Relaxed crystal structures

BaRh2SiS6 (C2/m), relaxed in r2SCAN:
{"group": "C2/m", "cell": {"a": 13.826, "b": 3.569, "c": 10.719, "beta": 123.04}, "sites": [["Ba", "2a", 0, 0, 0], ["Rh", "4i", 0.3406, 0, 0.1742], ["Si", "2c", 0, 0, 0.5], ["S", "4i", 0.0241, 0, 0.7277], ["S", "4i", 0.2961, 0, 0.9209], ["S", "4i", 0.3631, 0, 0.4079]]}

BaRh2SiS6 (P1), relaxed in r2SCAN:
{"group": "P1", "cell": {"a": 5.944, "b": 9.265, "c": 10.113, "alpha": 55.71, "beta": 106.32, "gamma": 109.01}, "sites": [["Ba", "1a", 0.593, 0.894, 0.488], ["Ba", "1a", 0.3969, 0.413, 0.4841], ["Rh", "1a", 0.101, 0.3656, -0.0146], ["Rh", "1a", 0.3059, 0.7659, -0.0092], ["Rh", "1a", 0.5004, 0.1598, -0.007], ["Rh", "1a", 0.7045, 0.5627, -0.0044], ["Si", "1a", -0.0645, 0.8314, 0.2287], ["Si", "1a", 0.8674, 0.0953, 0.7609], ["S", "1a", -0.0346, 0.6982, 0.4785], ["S", "1a", 0.8159, 0.2367, 0.5081], ["S", "1a", 0.2787, 0.8569, 0.1722], ["S", "1a", 0.4619, 0.2758, 0.1385], ["S", "1a", 0.65, 0.657, 0.1602], ["S", "1a", 0.8618, 0.0834, 0.1593], ["S", "1a", 0.0756, 0.4781, 0.1372], ["S", "1a", 0.5259, 0.0618, 0.8226], ["S", "1a", 0.3438, 0.6521, 0.8445], ["S", "1a", 0.1591, 0.273, 0.8184], ["S", "1a", -0.0568, 0.8476, 0.8221], ["S", "1a", 0.7269, 0.448, 0.8431]]}

BaRh2SiS6 (P-1), relaxed in r2SCAN:
{"group": "P-1", "cell": {"a": 8.88, "b": 7.285, "c": 7.548, "alpha": 74.33, "beta": 96.37, "gamma": 101.64}, "sites": [["Ba", "2i", 0.749, 0.4602, 0.4573], ["Rh", "2i", 0.1715, 0.9081, 0.0392], ["Rh", "2i", 0.1759, 0.4027, 0.043], ["Si", "2i", 0.4673, 0.1933, 0.142], ["S", "2i", 0.0423, 0.0838, 0.1755], ["S", "2i", 0.0369, 0.587, 0.1749], ["S", "2i", 0.398, 0.8991, 0.2595], ["S", "2i", 0.3972, 0.3849, 0.2687], ["S", "2i", 0.303, 0.2227, 0.9052], ["S", "2i", 0.288, 0.7334, 0.8739]]}

BaRh2SiS6 (P-1), relaxed in r2SCAN:
{"group": "P-1", "cell": {"a": 6.057, "b": 9.216, "c": 9.538, "alpha": 65.2, "beta": 107.84, "gamma": 109.41}, "sites": [["Ba", "2i", 0.3488, 0.2297, 0.4499], ["Rh", "2i", 0.1975, 0.4005, -0.0076], ["Rh", "2i", 0.5929, 0.1991, -0.0055], ["Si", "2i", 0.0612, 0.9184, 0.2229], ["S", "2i", 0.1537, 0.851, 0.469], ["S", "2i", 0.3962, 0.9396, 0.1668], ["S", "2i", 0.9682, 0.1524, 0.1534], ["S", "2i", 0.7624, 0.7218, 0.1774], ["S", "2i", 0.569, 0.3444, 0.1375], ["S", "2i", 0.1851, 0.5434, 0.1468]]}

BaRh2SiS6 (P-1), relaxed in r2SCAN:
{"group": "P-1", "cell": {"a": 5.929, "b": 6.358, "c": 47.177, "alpha": 87.83, "beta": 92.63, "gamma": 90.16}, "sites": [["Ba", "2i", 0.5064, 0.0668, 0.2295], ["Ba", "2i", 0.1501, 0.4909, 0.306], ["Ba", "2i", 0.6977, 0.6233, 0.3873], ["Ba", "2i", 0.2272, 0.0935, 0.4598], ["Rh", "2i", 0.0227, 0.2458, 0.0643], ["Rh", "2i", 0.5246, 0.7466, 0.0646], ["Rh", "2i", 0.0111, 0.6756, 0.0279], ["Rh", "2i", 0.5105, 0.1755, 0.0276], ["Rh", "2i", 0.5618, 0.6743, 0.1564], ["Rh", "2i", 0.0574, 0.1681, 0.1557], ["Rh", "2i", 0.5404, 0.0981, 0.119], ["Rh", "2i", 0.0412, 0.5961, 0.1195], ["Si", "2i", 1.0309, 0.4935, 0.2073], ["Si", "2i", 0.5665, 1.0019, 0.3222], ["Si", "2i", 0.2898, 0.1025, 0.3708], ["Si", "2i", 0.6357, 0.562, 0.4754], ["S", "2i", 0.2158, 0.961, 0.0461], ["S", "2i", 0.3192, 0.4607, 0.0461], ["S", "2i", 0.6765, 0.0878, 0.0734], ["S", "2i", 0.8762, 0.5861, 0.0739], ["S", "2i", 0.6572, 0.8349, 0.0185], ["S", "2i", 0.8573, 0.3353, 0.0182], ["S", "2i", 0.7467, 0.3829, 0.1382], ["S", "2i", 0.8507, 0.8844, 0.1377], ["S", "2i", 0.2113, 0.5082, 0.1664], ["S", "2i", 0.4172, 0.0159, 0.1652], ["S", "2i", 0.1865, 0.2561, 0.1103], ["S", "2i", 0.3896, 0.7577, 0.1106], ["S", "2i", 0.7139, 0.6373, 0.2043], ["S", "2i", 0.9962, 0.1571, 0.2068], ["S", "2i", 0.2308, 0.5914, 0.2416], ["S", "2i", 0.199, 1.0001, 0.3276], ["S", "2i", 0.6566, 0.6892, 0.3187], ["S", "2i", 0.6466, 0.2192, 0.2907], ["S", "2i", 0.6556, 0.1103, 0.365], ["S", "2i", 0.1918, 0.4109, 0.3753], ["S", "2i", 0.2139, 0.8772, 0.4016], ["S", "2i", 0.2702, 0.5673, 0.4818], ["S", "2i", 0.7328, 0.8743, 0.4708], ["S", "2i", 0.7082, 0.356, 0.4443]]}

BaRh2SiS6 (P1), relaxed in r2SCAN:
{"group": "P1", "cell": {"a": 12.008, "b": 9.258, "c": 9.385, "alpha": 63.49, "beta": 86.01, "gamma": 70.67}, "sites": [["Ba", "1a", 0.209, 0.943, 0.5], ["Ba", "1a", 0.1764, 0.3917, 0.5515], ["Ba", "1a", 0.6068, 0.3008, 0.5163], ["Ba", "1a", 0.8109, 0.6288, 0.5526], ["Rh", "1a", 0.8805, 0.3697, 0.0309], ["Rh", "1a", 0.7821, 0.7681, 0.0322], ["Rh", "1a", 0.6826, 0.1674, 0.0287], ["Rh", "1a", 0.5773, 0.5771, 0.0167], ["Rh", "1a", 0.4817, -0.0318, 0.0295], ["Rh", "1a", 0.2786, 0.773, 0.0213], ["Rh", "1a", 0.1812, 0.1758, 0.0232], ["Rh", "1a", 0.081, 0.5763, 0.0223], ["Si", "1a", -0.0037, 0.8701, 0.2469], ["Si", "1a", 0.3951, 0.2601, 0.251], ["Si", "1a", 0.9602, 0.0949, 0.7916], ["Si", "1a", 0.3707, 0.4768, 0.8022], ["S", "1a", 0.0196, 0.7635, 0.4976], ["S", "1a", 0.4112, 0.1359, 0.5009], ["S", "1a", 0.9367, 0.2459, 0.5441], ["S", "1a", 0.366, 0.5714, 0.553], ["S", "1a", 0.169, 0.8993, 0.1821], ["S", "1a", 0.0604, 0.3066, 0.1733], ["S", "1a", 0.9632, 0.675, 0.2034], ["S", "1a", 0.8483, 0.1023, 0.1947], ["S", "1a", 0.7507, 0.5039, 0.171], ["S", "1a", 0.6592, 0.8945, 0.1853], ["S", "1a", 0.5651, 0.294, 0.1855], ["S", "1a", 0.4571, 0.6994, 0.1668], ["S", "1a", 0.3539, 0.0808, 0.1917], ["S", "1a", 0.253, 0.5036, 0.1877], ["S", "1a", 0.7925, 0.0511, 0.8621], ["S", "1a", 0.7049, 0.4406, 0.8722], ["S", "1a", 0.6077, 0.8411, 0.8837], ["S", "1a", 0.5133, 0.2334, 0.8683], ["S", "1a", 0.3972, 0.675, 0.8457], ["S", "1a", 0.3041, 0.041, 0.8768], ["S", "1a", 0.1952, 0.4525, 0.8628], ["S", "1a", 0.1026, 0.854, 0.8498], ["S", "1a", 0.0047, 0.2681, 0.8607], ["S", "1a", 0.9012, 0.6403, 0.8821]]}

BaRh2SiS6 (P21/c), relaxed in r2SCAN:
{"group": "P2_1/c", "cell": {"a": 5.948, "b": 17.043, "c": 9.276, "beta": 109.12}, "sites": [["Ba", "4e", 0.5915, 0.2354, 0.1946], ["Rh", "4e", 0.1968, -0.0008, 0.3992], ["Rh", "4e", 0.5983, 0.0006, 0.1982], ["Si", "4e", 0.9902, 0.1136, 1.0018], ["S", "4e", 0.9866, 0.2366, 1.017], ["S", "4e", 0.3412, 0.0842, -0.0041], ["S", "4e", 0.925, 0.0822, 0.2138], ["S", "4e", 0.7161, 0.0828, 0.7895], ["S", "4e", 0.537, 0.0732, 0.3989], ["S", "4e", 0.1436, 0.0703, 0.6009]]}

BaRh2SiS6 (C2), relaxed in r2SCAN:
{"group": "C2", "cell": {"a": 23.688, "b": 6.101, "c": 6.145, "beta": 89.43}, "sites": [["Ba", "4c", 0.1779, 0.14, 0.7726], ["Rh", "4c", 0.0389, 0.2183, 0.2947], ["Rh", "4c", 0.0353, 0.7142, 0.7893], ["Si", "4c", 0.1373, 0.6687, 0.1305], ["S", "2a", 0, 0.4143, 0], ["S", "2b", 0, 0.5099, 0.5], ["S", "4c", 0.0566, 0.8613, 0.1412], ["S", "4c", 0.0525, 0.0719, 0.6458], ["S", "4c", 0.1351, 0.3568, 0.2721], ["S", "4c", 0.1346, 0.6375, 0.7822], ["S", "4c", 0.2032, 0.867, 0.232]]}

BaRh2SiS6 (P-1), relaxed in HSE06:
{"group": "P-1", "cell": {"a": 6.025, "b": 9.186, "c": 9.656, "alpha": 64.57, "beta": 107.84, "gamma": 109.44}, "sites": [["Ba", "2i", 0.3447, 0.2265, 0.444], ["Rh", "2i", 0.197, 0.4006, -0.0077], ["Rh", "2i", 0.5924, 0.1989, -0.0052], ["Si", "2i", 0.0596, 0.9158, 0.2199], ["S", "2i", 0.1494, 0.8469, 0.464], ["S", "2i", 0.3967, 0.9366, 0.1661], ["S", "2i", 0.9672, 0.1512, 0.1514], ["S", "2i", 0.7613, 0.7197, 0.1739], ["S", "2i", 0.5687, 0.3426, 0.136], ["S", "2i", 0.1855, 0.5417, 0.1439]]}

BaRh2SiS6 (Cc), relaxed in r2SCAN:
{"group": "Cc", "cell": {"a": 22.28, "b": 7.034, "c": 12.001, "beta": 100.01}, "sites": [["Ba", "4a", 0, 0.1915, 0], ["Ba", "4a", 0.1469, 0.261, 0.376], ["Rh", "4a", 0.1871, 0.243, 0.0537], ["Rh", "4a", 0.3136, 0.4878, 0.1763], ["Rh", "4a", 0.3154, 0.0013, 0.676], ["Rh", "4a", 0.315, 0.2477, 0.9308], ["Si", "4a", 0.1552, 0.2592, 0.7099], ["Si", "4a", 0.4221, 0.2728, 0.7903], ["S", "4a", 0.0121, 0.1541, 0.3003], ["S", "4a", 0.1202, 0.4936, 0.1164], ["S", "4a", 0.1207, 0.2621, 0.865], ["S", "4a", 0.1223, 0.0169, 0.6107], ["S", "4a", 0.254, 0.2414, 0.2248], ["S", "4a", 0.253, 0.4626, 0.001], ["S", "4a", 0.2539, 0.0233, 0], ["S", "4a", 0.2562, 0.2553, 0.7413], ["S", "4a", 0.371, 0.2451, 0.1135], ["S", "4a", 0.3766, 0.2559, 0.6183], ["S", "4a", 0.3759, 0.4931, 0.8649], ["S", "4a", 0.3866, 0.0239, 0.8601]]}
